Relaxed structures from a DFT study of Al on Hf's site in a stack of monoclinic HfO2(010) between W(110) electrodes

They can include metastable forms and reference structures, such as a clean host or a free molecule. Learned potentials proposed many of the starting structures, and made any amorphous part.

A periodic cell (AlHf55O112W75), relaxed in r2SCAN:
243
Lattice="10.59 0 0 -1.6816 10.0883 0 0.0803 -0.7164 30.0287" pbc="T T T"
W 5.75 4.887 -0.002
W 0.772 6.173 0.036
W 6.138 7.562 0.02
W 5.55 2.25 0.082
W 8.515 5.521 0.142
W 3.324 6.868 0.088
W 3.209 4.24 0.154
W 6.834 1.142 2.148
W 9.544 1.813 2.148
W 4.1 0.464 2.161
W 1.655 2.475 2.184
W 4.363 3.156 2.234
W 7.085 3.836 2.234
W 9.81 4.486 2.205
W 1.903 5.166 2.245
W 7.347 6.528 2.217
W -0.532 7.193 2.22
W 2.178 7.877 2.229
W 4.888 8.555 2.179
W 7.623 9.212 2.175
W -0.271 9.884 2.162
W 4.658 5.853 2.266
W 8.068 0.135 4.396
W 0.185 0.81 4.428
W 2.884 1.479 4.434
W 5.605 2.143 4.426
W 8.322 2.818 4.419
W 5.866 4.844 4.445
W 6.127 7.544 4.429
W 8.834 8.205 4.43
W 0.934 8.89 4.438
W 3.661 9.555 4.419
W 0.435 3.488 4.454
W 3.141 4.165 4.482
W 8.58 5.513 4.456
W 0.689 6.194 4.465
W 3.401 6.866 4.459
W 6.823 1.14 6.622
W 9.561 1.792 6.644
W 4.922 8.559 6.636
W 4.109 0.477 6.655
W 4.368 3.168 6.693
W 7.096 3.829 6.666
W -0.755 4.519 6.705
W 1.893 5.156 6.713
W 4.653 5.866 6.662
W 7.374 6.511 6.681
W -0.543 7.176 6.707
W 2.169 7.871 6.671
W 7.595 9.193 6.657
W -0.276 9.879 6.682
W 1.647 2.492 6.756
W 8.341 2.86 8.712
W 3.333 6.89 8.721
W 3.655 9.563 8.799
W 8.038 0.162 8.913
W 0.033 0.745 8.868
W 2.95 1.5 8.927
W 5.631 2.122 8.892
W 3.201 4.226 8.861
W 5.898 4.86 8.882
W 6.093 7.515 8.877
W 0.849 8.915 8.885
W 8.552 5.468 9.016
W 0.618 6.224 8.995
W 8.793 8.18 8.956
W 0.474 3.486 9.124
O 2.308 3.036 10.315
O 2.587 0.119 10.608
O 0.07 1.866 10.569
O 4.529 4.762 10.569
O 3.587 9.537 10.821
O 7.919 0.067 10.876
O 5.532 7.512 10.852
O 5.888 2.344 11.01
Hf 7.274 8.516 11.466
Hf 3.975 2.929 11.616
Hf 7.825 3.426 11.553
Hf 1.948 8.645 11.593
Hf 0.989 0.744 11.971
Hf 0.178 5.711 11.968
Hf 6.339 0.547 12.133
Hf 5.423 5.91 12.059
O 1.857 6.837 12.527
O 2.66 1.771 12.687
O 9.216 4.419 12.73
O 7.159 6.845 12.677
O 7.93 1.834 12.757
O 8.502 9.507 12.878
O 6.604 4.391 12.986
O 3.999 4.406 13.059
O 0.561 9.363 13.073
O 1.234 4.502 13.183
O 3.168 9.476 13.21
O 5.151 1.922 13.304
O -0.794 6.869 13.297
O 5.849 9.38 13.268
O 0.09 1.793 13.471
O 4.438 6.875 13.476
Hf 8.123 5.758 14.075
Hf 3.575 0.714 14.214
Hf 8.957 0.705 14.171
Hf 2.723 5.764 14.151
Hf 0.151 3.463 14.623
Hf 5.353 3.554 14.631
Hf -0.737 8.519 14.563
Hf 4.505 8.556 14.685
O 8.115 7.484 15.193
O 3.678 2.44 15.317
O 8.973 2.446 15.253
O 2.762 7.488 15.272
O 6.824 4.888 15.537
O 2.321 -0.166 15.594
O 10.301 -0.18 15.647
O 9.487 4.894 15.582
O 7.645 -0.119 15.679
O 1.568 4.83 15.679
O 4.171 4.904 15.7
O 4.972 -0.138 15.767
O 6.291 2.437 16.014
O 0.173 7.424 15.962
O 1.05 2.407 16.082
O 5.467 7.482 16.066
Hf 8.016 3.503 16.703
Hf 7.181 8.558 16.715
Hf 1.855 8.589 16.819
Hf 2.749 3.41 16.851
Hf 0.163 5.749 17.139
Hf 0.992 0.687 17.232
Hf 6.215 0.747 17.23
Hf 5.427 5.782 17.193
O 7.965 1.805 17.838
O 1.861 6.813 17.841
O 7.18 6.817 17.807
O 2.74 1.645 17.961
O 9.305 4.374 18.139
O 0.334 9.21 18.088
O 4.007 4.405 18.234
O 6.648 4.379 18.235
O 8.384 9.448 18.196
O 1.368 4.362 18.294
O 5.751 9.428 18.26
O 3.033 9.514 18.319
O 0.037 1.79 18.641
O -0.754 6.774 18.64
O 4.502 6.86 18.631
O 5.326 1.807 18.686
Hf 8.89 0.751 19.308
Hf 2.786 5.798 19.333
Hf 8.094 5.764 19.292
Al 3.78 0.915 19.425
Hf 0.07 3.52 19.749
Hf -0.737 8.551 19.701
Hf 5.363 3.536 19.764
Hf 4.492 8.614 19.759
O 3.652 2.475 20.414
O 8.915 2.492 20.395
O 8.112 7.49 20.382
O 2.821 7.514 20.457
O 2.429 -0.092 20.586
O 7.631 -0.121 20.763
O 10.297 -0.141 20.84
O 1.506 4.948 20.79
O 6.797 4.929 20.752
O 4.983 -0.051 20.87
O 4.152 4.919 20.902
O 9.45 4.918 20.873
O 1.002 2.493 21.204
O 6.283 2.485 21.231
O 5.469 7.504 21.195
O 0.177 7.557 21.224
Hf 7.194 8.547 21.845
Hf 1.888 8.661 21.844
Hf 2.727 3.536 21.883
Hf 7.99 3.544 21.884
Hf 1.026 0.728 22.248
Hf 0.166 5.818 22.336
Hf 6.246 0.786 22.351
Hf 5.416 5.817 22.363
O 2.738 1.81 22.941
O 8.017 1.785 22.957
O 1.867 6.925 23.07
O 7.171 6.86 23.05
O 5.818 9.37 23.305
O 1.338 4.41 23.436
O 6.607 4.379 23.36
O 9.277 4.374 23.398
O 3.946 4.461 23.448
O 8.514 9.341 23.37
O 0.539 9.472 23.382
O 3.18 9.481 23.387
O 0.108 1.741 23.73
O -0.721 6.838 23.835
O 4.489 6.871 23.849
O 5.354 1.887 23.871
Hf 8.913 0.63 24.331
Hf 8.098 5.747 24.446
Hf 3.593 0.827 24.497
Hf 2.737 5.83 24.502
Hf 0.002 3.431 24.894
Hf 4.56 8.679 24.879
Hf 5.279 3.615 24.982
Hf -0.646 8.611 24.966
O 7.386 0.145 25.61
O 9.099 2.165 25.607
O 3.48 2.563 25.641
O 6.684 5.021 25.734
O 2.389 -0.107 25.886
O 4.955 -0.015 25.931
O 1.313 4.967 25.912
O 8.624 7.176 25.915
O 3.096 7.428 25.945
O 10.143 -0.395 26.09
O 9.262 4.625 26.11
O 3.955 4.963 26.224
O 5.851 7.62 26.294
O 0.546 7.594 26.389
O 0.86 2.423 26.491
O 6.141 2.689 26.595
Hf 2.448 3.618 27.069
Hf 1.981 8.909 27.129
Hf 9.945 1.268 27.345
Hf -0.207 5.962 27.265
Hf 7.511 8.116 27.341
Hf 6.423 0.771 27.355
Hf 7.507 4.108 27.354
Hf 4.519 6.596 27.465
O 8.249 -0.251 27.904
O 8.229 2.205 27.906
O 4.011 8.743 27.883
O 8.548 5.953 28.245
O 0.598 4.355 28.335
O 6.012 5.31 28.264
O 4.516 0.867 28.421
O 2.337 2.419 28.751
W 8.164 -0.595 29.93
W 3.003 0.707 29.861
W 8.373 2.201 29.936
W 0.528 2.706 29.949
W 3.729 8.707 29.876
W 0.325 -0.007 29.972
W 8.95 7.439 29.952
W 1.021 8.15 29.967

A periodic cell (AlHf55O112W75), relaxed in HSE06:
243
Lattice="10.59 0 0 -1.6816 10.0883 0 0.0803 -0.7164 30.0287" pbc="T T T"
W 5.754 4.899 0.012
W 0.783 6.175 0.049
W 6.147 7.564 0.034
W 5.558 2.262 0.096
W 3.326 6.875 0.104
W 3.209 4.241 0.17
W 8.52 5.525 0.155
W 6.837 1.145 2.149
W 4.105 0.468 2.173
W 9.55 1.819 2.152
W 1.658 2.478 2.194
W 4.369 3.162 2.236
W 7.093 3.841 2.244
W 9.813 4.49 2.209
W 1.909 5.17 2.249
W 7.354 6.533 2.22
W -0.525 7.195 2.226
W 2.186 7.881 2.237
W 4.895 8.558 2.184
W 7.63 9.218 2.181
W -0.264 9.889 2.167
W 4.666 5.856 2.273
W 8.074 0.139 4.398
W 0.188 0.817 4.428
W 2.891 1.483 4.433
W 5.612 2.146 4.431
W 8.326 2.822 4.415
W 5.87 4.849 4.44
W 6.133 7.55 4.428
W 8.839 8.211 4.429
W 0.938 8.894 4.441
W 3.666 9.563 4.423
W 0.44 3.492 4.454
W 3.149 4.169 4.487
W 8.587 5.517 4.459
W 0.696 6.199 4.465
W 3.405 6.871 4.46
W 6.827 1.146 6.618
W 9.566 1.799 6.643
W 4.93 8.566 6.636
W 4.117 0.478 6.654
W 1.652 2.495 6.749
W 4.372 3.171 6.688
W 7.102 3.832 6.665
W -0.75 4.526 6.691
W 1.9 5.157 6.707
W 4.66 5.871 6.658
W 7.377 6.518 6.676
W -0.537 7.181 6.698
W 2.179 7.874 6.666
W 7.597 9.2 6.654
W -0.27 9.883 6.677
W 8.339 2.865 8.693
W 3.351 6.891 8.705
W 3.207 4.225 8.85
W 3.659 9.564 8.796
W 8.041 0.171 8.915
W 0.038 0.756 8.864
W 2.949 1.503 8.916
W 5.638 2.124 8.886
W 5.896 4.866 8.872
W 6.098 7.521 8.873
W 8.796 8.195 8.937
W 0.86 8.926 8.875
W 8.545 5.474 8.988
W 0.619 6.228 8.964
W 0.483 3.485 9.111
O 2.304 3.033 10.286
O 2.596 0.121 10.601
O 0.081 1.872 10.55
O 4.521 4.765 10.559
O 5.548 7.523 10.849
O 3.588 9.526 10.815
O 7.931 0.063 10.871
O 5.881 2.352 11.004
Hf 7.806 3.424 11.54
Hf 7.282 8.512 11.459
Hf 3.969 2.932 11.601
Hf 1.946 8.655 11.589
Hf 0.991 0.743 11.956
Hf 0.173 5.721 11.962
Hf 5.422 5.916 12.042
Hf 6.34 0.548 12.11
O 1.848 6.842 12.517
O 2.657 1.774 12.676
O 7.921 1.841 12.747
O 9.197 4.445 12.693
O 7.15 6.849 12.68
O 8.502 9.512 12.876
O 6.596 4.397 12.975
O 3.996 4.409 13.051
O 0.559 9.375 13.069
O 1.215 4.521 13.188
O 3.167 9.487 13.201
O 5.141 1.926 13.288
O -0.801 6.873 13.293
O 5.842 9.397 13.265
O 0.082 1.796 13.458
O 4.426 6.878 13.46
Hf 2.722 5.767 14.146
Hf 8.123 5.762 14.069
Hf 3.575 0.72 14.208
Hf 8.955 0.709 14.163
Hf 0.155 3.454 14.625
Hf 5.35 3.551 14.622
Hf -0.739 8.52 14.56
Hf 4.502 8.554 14.675
O 8.124 7.481 15.197
O 3.683 2.44 15.317
O 8.98 2.444 15.252
O 2.768 7.486 15.27
O 6.826 4.878 15.529
O 2.322 -0.171 15.591
O 10.299 -0.183 15.642
O 9.489 4.885 15.573
O 7.646 -0.127 15.676
O 1.57 4.822 15.678
O 4.173 4.899 15.695
O 4.971 -0.146 15.762
O 6.297 2.435 16.005
O 0.181 7.424 15.956
O 1.059 2.402 16.077
O 5.473 7.479 16.055
Hf 8.011 3.499 16.702
Hf 7.178 8.556 16.713
Hf 1.851 8.586 16.817
Hf 2.749 3.41 16.852
Hf 0.164 5.752 17.135
Hf 0.991 0.685 17.23
Hf 6.215 0.748 17.225
Hf 5.425 5.786 17.189
O 7.955 1.806 17.842
O 1.851 6.812 17.846
O 7.167 6.819 17.812
O 2.732 1.647 17.963
O 9.301 4.379 18.136
O 0.33 9.214 18.086
O 4.004 4.409 18.234
O 6.644 4.384 18.231
O 8.381 9.452 18.194
O 1.366 4.365 18.292
O 5.747 9.434 18.26
O 3.032 9.517 18.317
O 0.027 1.79 18.634
O -0.766 6.775 18.632
O 4.49 6.86 18.625
O 5.316 1.806 18.678
Hf 8.889 0.751 19.309
Hf 2.784 5.799 19.335
Hf 8.093 5.765 19.292
Al 3.777 0.916 19.417
Hf 0.067 3.515 19.748
Hf -0.738 8.546 19.701
Hf 5.359 3.529 19.763
Hf 4.488 8.611 19.758
O 3.658 2.467 20.421
O 8.923 2.486 20.402
O 8.121 7.486 20.388
O 2.828 7.508 20.463
O 2.43 -0.1 20.59
O 10.299 -0.151 20.841
O 7.633 -0.131 20.764
O 1.506 4.939 20.793
O 6.797 4.919 20.752
O 4.988 -0.067 20.876
O 4.152 4.907 20.904
O 9.45 4.909 20.873
O 1.01 2.489 21.199
O 6.29 2.48 21.227
O 5.475 7.499 21.193
O 0.185 7.551 21.219
Hf 7.19 8.54 21.848
Hf 1.885 8.656 21.848
Hf 2.725 3.529 21.885
Hf 7.987 3.54 21.887
Hf 1.024 0.729 22.249
Hf 0.167 5.818 22.337
Hf 6.245 0.785 22.35
Hf 5.415 5.816 22.364
O 2.724 1.81 22.955
O 8.004 1.786 22.966
O 1.857 6.924 23.079
O 7.161 6.857 23.057
O 5.814 9.375 23.308
O 1.336 4.415 23.44
O 6.605 4.383 23.364
O 9.274 4.376 23.403
O 8.507 9.345 23.377
O 0.533 9.473 23.38
O 3.176 9.486 23.394
O 3.945 4.463 23.454
O 0.092 1.744 23.724
O -0.733 6.834 23.835
O 5.344 1.885 23.871
O 4.479 6.87 23.85
Hf 8.909 0.631 24.334
Hf 3.594 0.824 24.502
Hf 8.093 5.744 24.454
Hf 2.737 5.827 24.508
Hf -0.001 3.428 24.898
Hf 4.557 8.676 24.883
Hf 5.277 3.608 24.99
Hf -0.651 8.599 24.967
O 7.385 0.137 25.617
O 9.11 2.155 25.619
O 3.487 2.558 25.654
O 6.685 5.008 25.743
O 2.395 -0.132 25.881
O 4.952 -0.026 25.943
O 1.315 4.952 25.92
O 8.609 7.18 25.913
O 3.098 7.423 25.953
O 10.144 -0.398 26.1
O 9.261 4.624 26.119
O 3.95 4.959 26.234
O 5.841 7.619 26.309
O 0.537 7.577 26.398
O 0.864 2.421 26.493
O 6.15 2.683 26.599
Hf 2.447 3.611 27.08
Hf 1.977 8.891 27.129
Hf 9.945 1.268 27.348
Hf -0.201 5.945 27.287
Hf 7.508 8.122 27.343
Hf 6.425 0.765 27.364
Hf 7.501 4.104 27.372
Hf 4.517 6.592 27.477
O 8.253 -0.247 27.913
O 8.237 2.207 27.917
O 4.002 8.739 27.893
O 6.021 5.331 28.286
O 8.56 5.95 28.261
O 0.608 4.337 28.353
O 4.535 0.867 28.457
O 2.34 2.414 28.771
W 8.17 -0.598 29.938
W 3.017 0.725 29.877
W 8.377 2.205 29.943
W 3.724 8.704 29.875
W 0.335 -0.01 29.985
W 0.543 2.727 29.954
W 8.953 7.434 29.965
W 1.025 8.164 29.982
